Relaxed surfaces of Sr3Zn4Al2 (C2/m)

Miller indices refer to the conventional cell with roughly a = 11.6 Å, b = 4.5 Å, c = 8.8 Å, beta = 108.3°. A slab's termination, or an adsorbate's site, needn't be the most stable one. Unless it was free, the lattice is the bulk crystal's, which may come from another functional.

A (001) slab (4 Al, 6 Sr and 8 Zn atoms), relaxed in PBEsol with the first 6 atoms held:
18
Lattice="4.5418 0 0 -2.2709 5.7128 0 0 0 30.8495" pbc="T T F"
Sr 0 3.394 13.824
Al 2.271 1.014 14.058
Zn 2.271 5.659 14.818
Zn 2.271 3.01 16.032
Al 0 1.943 16.792
Sr 0 5.276 17.026
Sr 2.271 3.61 8.317
Zn 0 1.34 8.879
Al 2.271 0.269 9.353
Zn 0 3.387 10.515
Zn 2.271 2.275 11.421
Sr 2.271 5.667 11.689
Sr 2.271 3.002 19.16
Zn 0 0.681 19.429
Zn 0 5.282 20.335
Al 0 2.687 21.497
Zn 2.271 1.617 21.97
Sr 2.271 5.059 22.533

A (100) slab (12 Al, 18 Sr and 24 Zn atoms), relaxed in PBEsol:
54
Lattice="4.5418 0 0 0 17.5518 0 0 0 31.6712" pbc="T T F"
Sr 0 17.076 7.918
Sr 2.271 3.294 8.89
Zn 0 5.554 9.084
Sr 2.271 11.968 9.056
Zn 0 14.173 9.275
Al 2.271 6.483 9.541
Al 2.271 15.255 9.515
Zn 2.271 0.319 10
Zn 2.271 9.001 10.193
Zn 0 1.581 10.422
Zn 0 10.29 10.579
Al 0 4.04 11.287
Al 0 12.72 11.426
Sr 0 7.409 11.752
Sr 0 16.218 11.783
Zn 2.271 13.925 12.041
Zn 2.271 5.16 12.062
Sr 2.271 1.803 13.034
Sr 2.271 10.536 13.151
Zn 2.271 7.15 14.153
Zn 2.271 15.917 14.158
Sr 0 4.949 14.531
Sr 0 13.72 14.561
Al 0 8.2 14.999
Al 0 16.978 14.983
Zn 0 2 15.545
Zn 0 10.784 15.627
Zn 2.271 3.375 16.044
Zn 2.271 12.159 16.126
Al 2.271 5.959 16.672
Al 2.271 14.733 16.688
Sr 2.271 0.439 17.11
Sr 2.271 9.21 17.14
Zn 0 7.009 17.518
Zn 0 15.794 17.513
Sr 0 3.623 18.52
Sr 0 12.356 18.637
Zn 0 0.234 19.63
Zn 0 8.999 19.609
Sr 2.271 6.75 19.919
Sr 2.271 15.493 19.889
Al 2.271 1.439 20.245
Al 2.271 10.119 20.384
Zn 2.271 3.869 21.092
Zn 2.271 12.578 21.249
Zn 0 5.158 21.478
Zn 0 13.84 21.671
Al 0 7.676 22.13
Al 0 16.456 22.156
Zn 2.271 17.538 22.396
Sr 0 2.191 22.615
Zn 2.271 8.605 22.588
Sr 0 10.865 22.782
Sr 2.271 14.635 23.753

A (401) slab (10 Al, 15 Sr and 20 Zn atoms), relaxed in PBEsol with the first 18 atoms held:
45
Lattice="4.5418 0 0 -2.2709 20.0921 0 0 0 28.0948" pbc="T T F"
Zn 2.271 2.277 12.438
Sr 2.271 13.477 12.372
Zn 0 6.131 12.811
Al 2.271 10.205 12.827
Al 0 3.503 12.899
Zn 2.271 7.577 12.914
Sr 0 16.9 12.863
Zn 0 11.432 13.288
Sr 0 0.231 13.353
Sr 2.271 5.027 14.741
Zn 0 13.919 14.807
Al 2.271 1.755 15.196
Sr 0 8.45 15.232
Zn 2.271 17.773 15.18
Al 2.271 15.145 15.268
Zn 0 19.219 15.283
Zn 0 2.981 15.657
Sr 2.271 11.873 15.722
Zn 2.271 19.437 7.957
Al 2.271 0.283 8.308
Sr 2.271 13.441 8.406
Sr 0 17.162 8.379
Sr 0 1.938 9.948
Zn 0 14.68 10.286
Zn 2.271 10.957 10.359
Al 0 12.039 10.38
Zn 2.271 16.02 10.372
Al 2.271 18.62 10.477
Sr 2.271 5.129 10.843
Sr 0 8.778 10.939
Zn 0 19.967 10.971
Zn 0 5.53 17.151
Sr 0 16.592 17.202
Sr 0 0.19 17.424
Al 2.271 6.788 17.565
Zn 2.271 9.378 17.64
Al 0 13.334 17.609
Zn 0 10.714 17.661
Zn 2.271 14.354 17.806
Sr 2.271 3.46 18.017
Sr 0 8.182 19.621
Zn 0 2.309 19.931
Zn 2.271 1.19 19.978
Al 0 4.929 19.957
Zn 2.271 5.95 20.126

A (201) slab (6 Al, 9 Sr and 12 Zn atoms), relaxed in PBEsol with the first 9 atoms held:
27
Lattice="4.5418 0 0 -2.2709 11.8806 0 0 0 27.0165" pbc="T T F"
Zn 0 10.563 11.706
Zn 2.271 9.125 11.894
Zn 0 5.274 12.296
Al 2.271 6.568 12.503
Sr 2.271 3.452 13.601
Sr 0 0 13.803
Sr 0 8.429 14.005
Al 0 5.313 15.103
Zn 2.271 6.606 15.31
Zn 2.271 6.172 7.69
Zn 0 5.11 7.964
Zn 2.271 1.533 8.514
Al 0 2.557 8.458
Sr 2.271 11.333 9.485
Sr 0 7.664 10.01
Sr 2.271 4.358 10.078
Al 2.271 1.203 11.204
Zn 0 2.525 11.354
Zn 0 2.682 15.792
Zn 2.271 1.314 16.004
Zn 2.271 9.239 16.273
Al 0 10.65 16.486
Sr 2.271 4.151 17.435
Sr 0 7.444 17.69
Sr 0 0.637 18.222
Al 2.271 9.403 18.957
Zn 0 10.387 19.131
